Relaxed surfaces of ZrCo2Si2 (I4/mmm)

Miller indices refer to the conventional cell with roughly a = 3.8 Å, c = 9.6 Å. A slab's termination, or an adsorbate's site, needn't be the most stable one. Unless it was free, the lattice is the bulk crystal's, which may come from another functional.

A (001) slab with H added as an adsorbate (Co8HSi8Zr4), relaxed in RPBE with the first 12 atoms held:
21
Lattice="3.7662 3.7662 0 -3.7662 3.7662 0 0 0 23.5465" pbc="T T F"
Si -1.883 1.883 6.348
Si 1.883 1.883 6.348
Co 0 1.883 7.532
Co -1.883 3.766 7.532
Co 1.883 3.766 7.532
Co 0 5.649 7.532
Si 0 0 8.745
Si 0 3.766 8.745
Zr -1.883 1.883 9.93
Zr 1.883 1.883 9.93
Si 0 0 11.116
Si 0 3.766 11.116
Co 0 1.883 12.327
Co -1.883 3.766 12.388
Co 1.883 3.766 12.388
Co 0 5.649 12.429
Si -1.765 1.883 13.734
Si 1.765 1.883 13.734
Zr 0 3.953 14.522
Zr 0 7.346 14.522
H 0 5.649 15.779

A (001) slab with H added as an adsorbate (Co8HSi8Zr4), relaxed in RPBE with the first 12 atoms held:
21
Lattice="3.7662 3.7662 0 -3.7662 3.7662 0 0 0 23.5465" pbc="T T F"
Zr 0 0 6.672
Zr 0 3.766 6.672
Si -1.883 1.883 7.282
Si 1.883 1.883 7.282
Co 0 1.883 8.683
Co -1.883 3.766 8.683
Co 1.883 3.766 8.683
Co 0 5.649 8.683
Si 0 0 9.93
Si 0 3.766 9.93
Zr -1.883 1.883 11.116
Zr 1.883 1.883 11.116
Si 0 0 12.333
Si 0 3.766 12.333
Co 0.019 1.883 13.538
Co 1.883 3.747 13.538
Co -1.883 3.785 13.538
Co -0.019 5.649 13.538
Si -1.883 1.883 14.698
Si 1.883 1.883 14.854
H 1.883 1.883 16.364
